Relaxed structures from a DFT study of HfCl4 adsorbed on bare Ta(110)

They can include metastable forms and reference structures, such as a clean host or a free molecule. Learned potentials proposed many of the starting structures, and made any amorphous part.

A slab (Cl4HfTa64), relaxed in r2SCAN+rVV10 with the first 32 atoms held:
69
Lattice="11.4097 0 0 -3.8032 10.7572 0 0 0 28" pbc="T T F"
Ta 0.951 1.345 5
Ta 3.803 1.345 5
Ta 6.656 1.345 5
Ta 9.508 1.345 5
Ta 0 4.034 5
Ta 2.852 4.034 5
Ta 5.705 4.034 5
Ta 8.557 4.034 5
Ta -0.951 6.723 5
Ta 1.902 6.723 5
Ta 4.754 6.723 5
Ta 7.606 6.723 5
Ta -1.902 9.412 5
Ta 0.951 9.412 5
Ta 3.803 9.412 5
Ta 6.656 9.412 5
Ta 0 0 7.329
Ta 2.852 0 7.329
Ta 5.705 0 7.329
Ta 8.557 0 7.329
Ta -0.951 2.689 7.329
Ta 1.902 2.689 7.329
Ta 4.754 2.689 7.329
Ta 7.606 2.689 7.329
Ta -1.902 5.379 7.329
Ta 0.951 5.379 7.329
Ta 3.803 5.379 7.329
Ta 6.656 5.379 7.329
Ta -2.852 8.068 7.329
Ta 0 8.068 7.329
Ta 2.852 8.068 7.329
Ta 5.705 8.068 7.329
Ta 1.853 6.657 9.57
Ta 4.779 6.713 9.623
Ta 0.927 9.423 9.624
Ta 3.853 9.479 9.57
Ta 0.947 1.332 9.652
Ta 6.644 1.35 9.682
Ta 9.503 1.332 9.674
Ta 3.8 1.35 9.654
Ta 0.007 4.047 9.675
Ta 2.867 4.029 9.683
Ta 5.71 4.029 9.654
Ta 8.563 4.047 9.652
Ta -0.96 6.745 9.678
Ta 7.618 6.724 9.662
Ta -1.911 9.411 9.663
Ta 6.667 9.391 9.679
Ta 2.851 8.07 11.524
Ta 2.834 0.022 11.882
Ta 11.342 -0.001 11.879
Ta -0.95 2.69 11.91
Ta 1.876 2.677 11.861
Ta 4.755 2.691 11.884
Ta 7.634 2.7 11.861
Ta -1.831 5.381 11.879
Ta 6.677 5.356 11.883
Ta -2.852 8.068 11.887
Ta 0.987 5.414 11.997
Ta 3.871 5.417 11.981
Ta 1.837 10.723 11.982
Ta 4.72 10.723 11.995
Ta 5.674 7.997 12.129
Ta 0.031 8.138 12.132
Hf 2.856 8.074 14.104
Cl 2.577 5.502 14.26
Cl 3.141 10.643 14.26
Cl 5.292 8.047 14.658
Cl 0.421 8.094 14.663

A slab (Cl4HfTa64), relaxed in r2SCAN+rVV10 with the first 32 atoms held:
69
Lattice="11.4097 0 0 -3.8032 10.7572 0 0 0 28" pbc="T T F"
Ta 0.951 1.345 5
Ta 3.803 1.345 5
Ta 6.656 1.345 5
Ta 9.508 1.345 5
Ta 0 4.034 5
Ta 2.852 4.034 5
Ta 5.705 4.034 5
Ta 8.557 4.034 5
Ta -0.951 6.723 5
Ta 1.902 6.723 5
Ta 4.754 6.723 5
Ta 7.606 6.723 5
Ta -1.902 9.412 5
Ta 0.951 9.412 5
Ta 3.803 9.412 5
Ta 6.656 9.412 5
Ta 0 0 7.329
Ta 2.852 0 7.329
Ta 5.705 0 7.329
Ta 8.557 0 7.329
Ta -0.951 2.689 7.329
Ta 1.902 2.689 7.329
Ta 4.754 2.689 7.329
Ta 7.606 2.689 7.329
Ta -1.902 5.379 7.329
Ta 0.951 5.379 7.329
Ta 3.803 5.379 7.329
Ta 6.656 5.379 7.329
Ta -2.852 8.068 7.329
Ta 0 8.068 7.329
Ta 2.852 8.068 7.329
Ta 5.705 8.068 7.329
Ta 6.671 1.356 9.619
Ta -0.008 4.032 9.625
Ta 2.848 4.032 9.64
Ta 5.704 4.04 9.645
Ta 8.561 4.032 9.625
Ta 1.891 6.715 9.626
Ta 0.924 9.39 9.628
Ta 3.83 9.428 9.637
Ta 6.676 9.412 9.646
Ta 0.945 1.339 9.657
Ta 9.504 1.327 9.665
Ta 3.782 1.353 9.675
Ta -0.947 6.739 9.671
Ta 4.769 6.721 9.682
Ta 7.608 6.729 9.657
Ta -1.919 9.418 9.651
Ta 0.902 5.406 11.848
Ta 2.817 8.103 11.827
Ta 1.929 10.745 11.78
Ta 2.771 0.017 11.924
Ta 1.859 2.739 11.869
Ta 7.659 2.667 11.853
Ta 10.433 2.678 11.878
Ta 4.739 2.756 11.937
Ta 3.798 5.312 11.939
Ta 6.689 5.332 11.869
Ta -1.886 5.375 11.878
Ta -2.822 8.075 11.89
Ta 5.791 8.08 11.921
Ta 7.582 10.749 11.898
Ta 8.501 0 12.164
Ta 0.054 8.061 12.152
Cl 4.241 7.092 13.782
Cl 4.41 0.92 13.865
Hf 2.261 9.527 14.185
Cl 0.166 8.339 14.726
Cl 4.466 10.476 14.745

A slab (Cl4HfTa64), relaxed in rev-vdW-DF2 with the first 32 atoms held:
69
Lattice="11.4314 0 0 -3.8105 10.7776 0 0 0 28.0532" pbc="T T F"
Ta 0.953 1.348 5.01
Ta 3.81 1.348 5.01
Ta 6.669 1.348 5.01
Ta 9.526 1.348 5.01
Ta 0 4.042 5.01
Ta 2.857 4.042 5.01
Ta 5.716 4.042 5.01
Ta 8.573 4.042 5.01
Ta -0.953 6.736 5.01
Ta 1.906 6.736 5.01
Ta 4.763 6.736 5.01
Ta 7.621 6.736 5.01
Ta -1.906 9.43 5.01
Ta 0.953 9.43 5.01
Ta 3.81 9.43 5.01
Ta 6.669 9.43 5.01
Ta 0 0 7.343
Ta 2.857 0 7.343
Ta 5.716 0 7.343
Ta 8.573 0 7.343
Ta -0.953 2.694 7.343
Ta 1.906 2.694 7.343
Ta 4.763 2.694 7.343
Ta 7.621 2.694 7.343
Ta -1.906 5.389 7.343
Ta 0.953 5.389 7.343
Ta 3.81 5.389 7.343
Ta 6.669 5.389 7.343
Ta -2.857 8.083 7.343
Ta 0 8.083 7.343
Ta 2.857 8.083 7.343
Ta 5.716 8.083 7.343
Ta 9.525 1.351 9.647
Ta 8.574 4.038 9.647
Ta -0.958 6.715 9.639
Ta 1.894 6.704 9.648
Ta 0.964 9.463 9.648
Ta 3.816 9.452 9.639
Ta 6.654 1.339 9.682
Ta 0.96 1.352 9.675
Ta 3.801 1.361 9.673
Ta 0.014 4.049 9.682
Ta 2.867 4.027 9.672
Ta 5.708 4.037 9.675
Ta 4.774 6.72 9.7
Ta 7.616 6.739 9.665
Ta -1.916 9.446 9.701
Ta 6.673 9.428 9.665
Ta 0.035 8.061 11.813
Ta 2.823 8.106 11.813
Ta 8.533 0.036 11.872
Ta 11.38 0.017 11.886
Ta 2.814 0.071 11.95
Ta -0.955 2.724 11.894
Ta 1.907 2.719 11.912
Ta 4.761 2.67 11.912
Ta 7.624 2.665 11.894
Ta 3.853 5.318 11.95
Ta -1.865 5.353 11.872
Ta 6.72 5.372 11.886
Ta 5.78 8.092 11.963
Ta 8.509 8.075 11.963
Ta 0.926 5.437 12.156
Ta 1.931 10.73 12.155
Cl 4.134 7.173 13.89
Cl -1.276 8.993 13.891
Hf 1.428 8.084 14.204
Cl 1.106 5.686 14.737
Cl 1.751 10.482 14.737

A slab (Cl4HfTa64), relaxed in vdW-DF2 with the first 32 atoms held:
69
Lattice="11.7143 0 0 -3.9048 11.0444 0 0 0 28.7476" pbc="T T F"
Ta 0.976 1.381 5.134
Ta 3.905 1.381 5.134
Ta 6.834 1.381 5.134
Ta 9.762 1.381 5.134
Ta 0 4.142 5.134
Ta 2.928 4.142 5.134
Ta 5.857 4.142 5.134
Ta 8.786 4.142 5.134
Ta -0.976 6.902 5.134
Ta 1.953 6.902 5.134
Ta 4.881 6.902 5.134
Ta 7.809 6.902 5.134
Ta -1.953 9.663 5.134
Ta 0.976 9.663 5.134
Ta 3.905 9.663 5.134
Ta 6.834 9.663 5.134
Ta 0 0 7.525
Ta 2.928 0 7.525
Ta 5.857 0 7.525
Ta 8.786 0 7.525
Ta -0.976 2.761 7.525
Ta 1.953 2.761 7.525
Ta 4.881 2.761 7.525
Ta 7.809 2.761 7.525
Ta -1.953 5.523 7.525
Ta 0.976 5.523 7.525
Ta 3.905 5.523 7.525
Ta 6.834 5.523 7.525
Ta -2.928 8.283 7.525
Ta 0 8.283 7.525
Ta 2.928 8.283 7.525
Ta 5.857 8.283 7.525
Ta 0.983 1.383 9.908
Ta 3.893 1.391 9.92
Ta 6.822 1.374 9.919
Ta 9.762 1.386 9.884
Ta 0.011 4.149 9.919
Ta 2.939 4.133 9.92
Ta 5.849 4.139 9.908
Ta 8.784 4.137 9.884
Ta -0.977 6.878 9.875
Ta 1.933 6.878 9.893
Ta 4.886 6.889 9.939
Ta 7.804 6.911 9.908
Ta -1.959 9.678 9.94
Ta 0.996 9.69 9.894
Ta 3.904 9.688 9.875
Ta 6.838 9.656 9.908
Ta 8.752 0.041 12.149
Ta -1.921 5.481 12.149
Ta 0.047 8.255 12.105
Ta 2.883 8.312 12.107
Ta 11.677 0.02 12.181
Ta 2.869 0.079 12.222
Ta 4.885 2.749 12.194
Ta 7.808 2.725 12.184
Ta -0.977 2.797 12.184
Ta 1.947 2.773 12.194
Ta 3.966 5.442 12.221
Ta 6.87 5.504 12.182
Ta 5.937 8.275 12.236
Ta 8.708 8.291 12.236
Ta 0.919 5.553 12.449
Ta 2.007 11.014 12.45
Cl 4.052 7.516 14.473
Cl -1.139 9.057 14.458
Hf 1.462 8.284 14.607
Cl 1.008 5.842 15.128
Cl 1.906 10.725 15.128
